Relaxed point defects in WBe3N4 (Pmn21)

Each is one defect in a periodic cell, named by the atoms that it adds and removes. Nearby atoms may have rearranged, and its site needn't be the most stable one. Unless it was free, the lattice is the bulk crystal's, which may come from another functional.

One interstitial Cu atom (Be48CuN64W16, charge +1), loosely relaxed in r2SCAN:
129
Lattice="-5.9274 0 9.3829 5.9274 0 9.3829 -5.9274 10.2384 0" pbc="T T T"
N -1.416 1.73 1.759
N -2.944 4.154 1.75
N -4.573 6.896 1.825
N -5.928 9.427 1.782
Be -4.38 8.672 2.136
Be 0.005 0.944 2.342
W -2.915 5.926 2.291
Be -1.47 3.355 2.371
Be -5.17 7.243 3.315
N -6.024 6.056 3.994
N -4.433 8.549 3.992
N 0.008 0.938 4.113
N -1.496 3.325 4.119
N -4.379 3.388 4.1
N -2.662 5.776 4.091
N -7.438 8.508 4.098
N -2.954 0.834 4.202
Be -1.455 1.724 4.709
Be 1.489 1.736 4.706
Be -2.903 4.11 4.715
W 0.026 4.264 4.685
Be -1.38 6.825 4.713
Be -2.95 9.283 4.684
W -5.941 9.427 4.714
Cu -4.081 6.697 4.951
N -2.978 9.283 6.438
N -4.494 1.743 6.451
N -1.408 1.723 6.461
N 1.438 1.731 6.458
N -2.954 4.156 6.475
N -5.918 4.291 6.528
N -7.348 6.846 6.463
N -1.406 6.852 6.48
N -8.875 9.293 6.459
N 0.012 4.271 6.553
N -5.911 9.395 6.569
N -4.495 6.851 6.765
W -2.956 0.837 7.015
W 2.977 0.827 7.015
Be -1.491 3.355 7.041
Be 1.52 3.367 7.035
Be -1.504 8.485 7.031
Be 0.014 0.946 7.072
Be -4.421 3.378 7.052
W -2.92 5.921 7.104
Be -5.942 6.044 7.118
Be 0.018 6.065 7.052
Be -7.409 8.488 7.06
Be -4.417 8.512 7.126
N 0.01 0.936 8.818
N -5.921 0.957 8.785
N -7.457 3.376 8.8
N -4.381 3.38 8.81
N -1.54 3.357 8.795
N 1.564 3.354 8.788
N 0.006 6.052 8.818
N -10.305 8.497 8.807
N -7.453 8.486 8.803
N -1.553 8.495 8.789
N -2.955 0.837 8.873
N 2.973 0.83 8.874
N -8.914 5.967 8.931
N -5.944 6.034 8.857
N -4.382 8.511 8.863
N -2.947 5.932 8.983
W 0.013 4.245 9.302
W -0.01 9.409 9.302
Be -4.447 1.742 9.384
Be -1.462 1.729 9.386
Be 1.484 1.722 9.39
Be 4.46 1.739 9.382
Be -2.957 4.157 9.422
Be 2.976 4.154 9.389
W -5.921 4.257 9.396
Be -4.45 6.845 9.415
Be -7.389 6.859 9.405
Be -1.476 6.861 9.388
Be 1.445 6.869 9.396
Be -8.865 9.304 9.357
Be -2.959 9.302 9.406
W -5.925 9.398 9.392
N -4.489 1.734 11.15
N -1.408 1.742 11.149
N 1.437 1.73 11.149
N -7.331 6.855 11.147
N -1.434 6.873 11.131
N -8.838 9.322 11.111
N -2.953 4.159 11.175
N 0.005 4.23 11.17
N -4.512 6.863 11.172
N -2.958 9.304 11.159
N -5.914 4.265 11.259
N -5.922 9.399 11.252
Be -0.122 5.882 11.53
W 2.976 0.841 11.722
W -2.942 0.857 11.711
Be 0.014 0.938 11.749
Be -1.482 3.366 11.736
Be 1.504 3.362 11.722
W -2.974 5.956 11.692
Be -7.398 8.494 11.746
Be -4.431 8.5 11.749
Be -1.505 8.522 11.701
Be -4.424 3.371 11.753
Be -5.91 6.051 11.764
N 0.011 0.93 13.503
N -4.364 3.37 13.515
N -1.502 3.377 13.502
N -5.858 6.043 13.512
N -7.463 8.47 13.499
N -4.376 8.5 13.509
N -2.952 0.829 13.571
N -2.955 5.963 13.557
Be -1.453 1.736 14.087
Be 1.476 1.732 14.086
Be -2.942 4.182 14.089
W 0.024 4.296 14.051
Be -4.424 6.851 14.084
Be -1.522 6.857 14.098
Be -2.967 9.304 14.091
W -5.923 9.389 14.064
N -1.421 1.742 15.834
N -2.951 4.19 15.849
N -4.48 6.853 15.852
N -5.921 9.395 15.926
Be 0.008 0.963 16.42
Be -1.484 3.379 16.428
W -2.961 5.956 16.442
Be -4.414 8.495 16.424

One interstitial Cu atom (Be48CuN64W16, charge +3, atomic moments summing to 1.7 μB), loosely relaxed in r2SCAN:
129
Lattice="-5.9274 0 9.3829 5.9274 0 9.3829 -5.9274 10.2384 0" pbc="T T T"
N -1.427 1.729 1.769
N -2.97 4.099 1.762
N -4.587 6.878 1.857
N -5.923 9.421 1.865
W -2.97 5.915 2.034
Be -4.43 8.588 2.261
Be -0.011 0.946 2.368
Be -1.468 3.349 2.354
Be -4.593 6.839 3.725
N -2.97 5.972 3.955
N -0.007 0.92 4.138
N -4.4 3.388 4.106
N -1.54 3.387 4.106
N -5.992 6.05 4.056
N -7.468 8.517 4.138
N -4.346 8.501 4.062
N -2.97 0.845 4.215
Be -2.97 9.524 4.545
Be -1.483 1.738 4.714
Be 1.463 1.76 4.7
Be -2.97 4.162 4.694
W -0.015 4.289 4.682
W -5.928 9.385 4.69
Cu -2.971 7.5 5.273
N -2.97 9.251 6.396
N -4.516 1.738 6.463
N -1.424 1.738 6.463
N 1.44 1.742 6.461
N -2.97 4.168 6.453
N -5.928 4.297 6.55
N -0.013 4.297 6.55
N -7.379 6.844 6.483
N -8.897 9.302 6.483
N -5.929 9.39 6.544
N -4.43 6.859 6.627
N -1.51 6.859 6.627
W 2.957 0.821 7.009
W -2.97 0.851 7.027
Be -4.44 3.365 7.038
Be -1.5 3.365 7.038
Be 1.482 3.392 7.046
Be -5.946 6.04 7.032
Be 0.006 6.04 7.031
Be -0.005 0.961 7.058
Be -7.438 8.501 7.058
Be -4.473 8.516 7.127
Be -1.467 8.516 7.127
W -2.97 5.867 7.225
N -5.933 0.949 8.804
N -0.006 0.949 8.805
N -7.469 3.371 8.795
N -4.386 3.384 8.803
N -1.553 3.383 8.803
N 1.53 3.371 8.794
N -5.924 6.071 8.813
N -0.016 6.071 8.812
N -10.332 8.502 8.823
N -7.462 8.502 8.823
N -4.39 8.525 8.839
N -1.549 8.525 8.84
N -2.97 0.847 8.892
N 2.957 0.84 8.864
N -8.897 5.979 9.049
N -2.969 5.916 9.072
W -5.928 4.272 9.344
W -0.012 4.272 9.344
Be -4.47 1.749 9.383
Be -1.47 1.749 9.383
Be 1.462 1.737 9.394
Be 4.453 1.737 9.394
Be 2.958 4.084 9.372
Be -7.33 6.893 9.389
Be -4.474 6.886 9.436
Be -1.464 6.886 9.436
Be 1.39 6.893 9.389
Be -8.897 9.314 9.366
Be -2.97 9.313 9.43
W -5.933 9.421 9.383
W -0.006 9.421 9.382
Be -2.97 4.125 9.482
N -4.523 1.758 11.146
N -1.417 1.758 11.146
N -8.897 9.323 11.123
N 1.414 1.729 11.152
N -2.97 4.152 11.201
N -5.926 4.274 11.205
N -0.014 4.275 11.204
N -7.28 6.878 11.24
N -4.501 6.889 11.161
N -1.438 6.89 11.161
N -2.97 9.313 11.176
N -5.945 9.421 11.248
Be -7.437 8.588 11.645
W -2.97 0.884 11.655
W 2.957 0.852 11.734
Be 1.455 3.349 11.737
Be -5.823 5.991 11.67
W -2.969 5.962 11.687
Be -0.116 5.991 11.67
Be -0.001 0.946 11.751
Be -4.44 3.383 11.752
Be -1.499 3.384 11.752
Be -4.435 8.516 11.75
Be -1.504 8.516 11.751
Be -7.274 6.839 13.109
N -5.875 6.05 13.439
N -7.521 8.502 13.445
N -2.97 0.901 13.531
N -0.004 0.921 13.521
N -4.407 3.39 13.519
N -1.532 3.39 13.519
N -4.398 8.517 13.52
N -2.97 5.974 13.551
Be 1.47 1.738 14.097
Be -1.475 1.761 14.083
Be -2.97 4.213 14.084
W 0.003 4.29 14.065
Be -4.43 6.855 14.08
Be -1.51 6.855 14.081
Be -2.97 9.32 14.112
W -5.939 9.385 14.073
N -1.453 1.743 15.844
N -2.97 4.234 15.874
N -4.488 6.844 15.865
N -5.939 9.39 15.927
Be -0.008 0.961 16.44
Be -1.494 3.392 16.429
Be -4.429 8.502 16.441
W -2.97 5.975 16.504

One interstitial Cu atom (Be48CuN64W16, charge +2, atomic moments summing to 0.9 μB), loosely relaxed in r2SCAN:
129
Lattice="-5.9274 0 9.3829 5.9274 0 9.3829 -5.9274 10.2384 0" pbc="T T T"
N -2.969 4.068 1.719
N -1.418 1.722 1.772
N -4.577 6.875 1.849
N -5.92 9.417 1.867
W -2.969 5.881 2.04
Be -1.48 3.345 2.345
Be -4.427 8.581 2.28
Be -0.006 0.942 2.371
Be -4.561 6.823 3.738
N -2.97 5.879 3.894
N -0.003 0.918 4.136
N -4.402 3.376 4.099
N -1.538 3.376 4.1
N -5.983 6.047 4.052
N -7.466 8.512 4.137
N -4.342 8.496 4.075
N -2.97 0.841 4.209
Be -2.97 9.513 4.619
Be -1.478 1.733 4.709
Be 1.46 1.761 4.707
Be -2.97 4.16 4.681
W -0.024 4.287 4.679
W -5.927 9.383 4.693
Cu -2.971 7.461 5.281
N -2.97 4.173 6.444
N -4.511 1.738 6.459
N -1.429 1.738 6.459
N 1.419 1.759 6.457
N -5.92 4.303 6.545
N -0.02 4.303 6.545
N -7.368 6.848 6.475
N -8.897 9.3 6.479
N -2.97 9.348 6.456
N -5.924 9.39 6.546
N -4.418 6.866 6.631
N -1.523 6.867 6.631
W -2.97 0.848 7.024
W 2.957 0.884 7.047
Be -4.43 3.372 7.032
Be -1.51 3.372 7.032
Be 1.474 3.395 7.037
Be -5.926 6.059 7.035
Be -0.015 6.06 7.035
Be -0.004 0.963 7.052
Be -7.43 8.501 7.054
Be -4.447 8.533 7.127
Be -1.492 8.534 7.127
W -2.97 5.875 7.227
N -5.931 0.949 8.803
N -0.009 0.949 8.804
N -7.462 3.371 8.785
N -4.381 3.383 8.798
N -1.558 3.383 8.799
N 1.523 3.371 8.784
N -5.924 6.072 8.817
N -0.016 6.072 8.816
N -10.33 8.502 8.818
N -7.464 8.502 8.819
N -2.97 0.847 8.889
N 2.957 0.854 8.905
N -4.389 8.53 8.851
N -1.55 8.53 8.851
N -8.898 5.977 9.01
N -2.97 5.928 9.086
W -5.925 4.272 9.342
W -0.014 4.272 9.341
Be -4.468 1.749 9.382
Be -1.472 1.749 9.382
Be 1.457 1.74 9.402
Be 4.458 1.74 9.402
Be 2.958 4.083 9.363
Be -7.338 6.891 9.39
Be -4.469 6.885 9.436
Be -1.47 6.885 9.436
Be 1.398 6.891 9.389
Be -8.897 9.311 9.369
Be -2.97 9.326 9.435
W -5.934 9.425 9.386
W -0.005 9.424 9.385
Be -2.97 4.136 9.476
N -4.52 1.756 11.145
N -1.42 1.756 11.145
N -8.897 9.321 11.124
N 1.406 1.722 11.155
N -2.97 4.151 11.199
N -5.928 4.272 11.202
N -0.012 4.272 11.201
N -7.289 6.875 11.232
N -4.506 6.891 11.167
N -1.433 6.892 11.167
N -2.97 9.31 11.184
N -5.946 9.418 11.25
W 2.957 0.85 11.729
W -2.97 0.88 11.669
Be 1.468 3.345 11.727
Be -5.836 5.997 11.67
W -2.97 5.962 11.682
Be -0.103 5.997 11.669
Be -7.439 8.581 11.663
Be -0.006 0.943 11.754
Be -4.442 3.382 11.75
Be -1.497 3.383 11.75
Be -4.439 8.516 11.755
Be -1.5 8.516 11.755
Be -7.306 6.824 13.123
N -5.884 6.047 13.436
N -2.97 0.899 13.54
N -0.009 0.919 13.519
N -4.409 3.393 13.515
N -1.53 3.393 13.515
N -2.97 5.973 13.543
N -7.524 8.497 13.458
N -4.4 8.512 13.52
Be 1.466 1.733 14.092
Be -1.472 1.761 14.089
Be -2.97 4.21 14.08
W 0.012 4.288 14.062
Be -4.437 6.854 14.079
Be -1.502 6.854 14.08
Be -2.97 9.314 14.109
W -5.94 9.383 14.076
N -1.432 1.759 15.839
N -2.97 4.227 15.864
N -4.499 6.847 15.857
N -5.944 9.39 15.928
Be -0.008 0.963 16.434
Be -1.486 3.395 16.42
Be -4.437 8.501 16.436
W -2.97 5.975 16.471
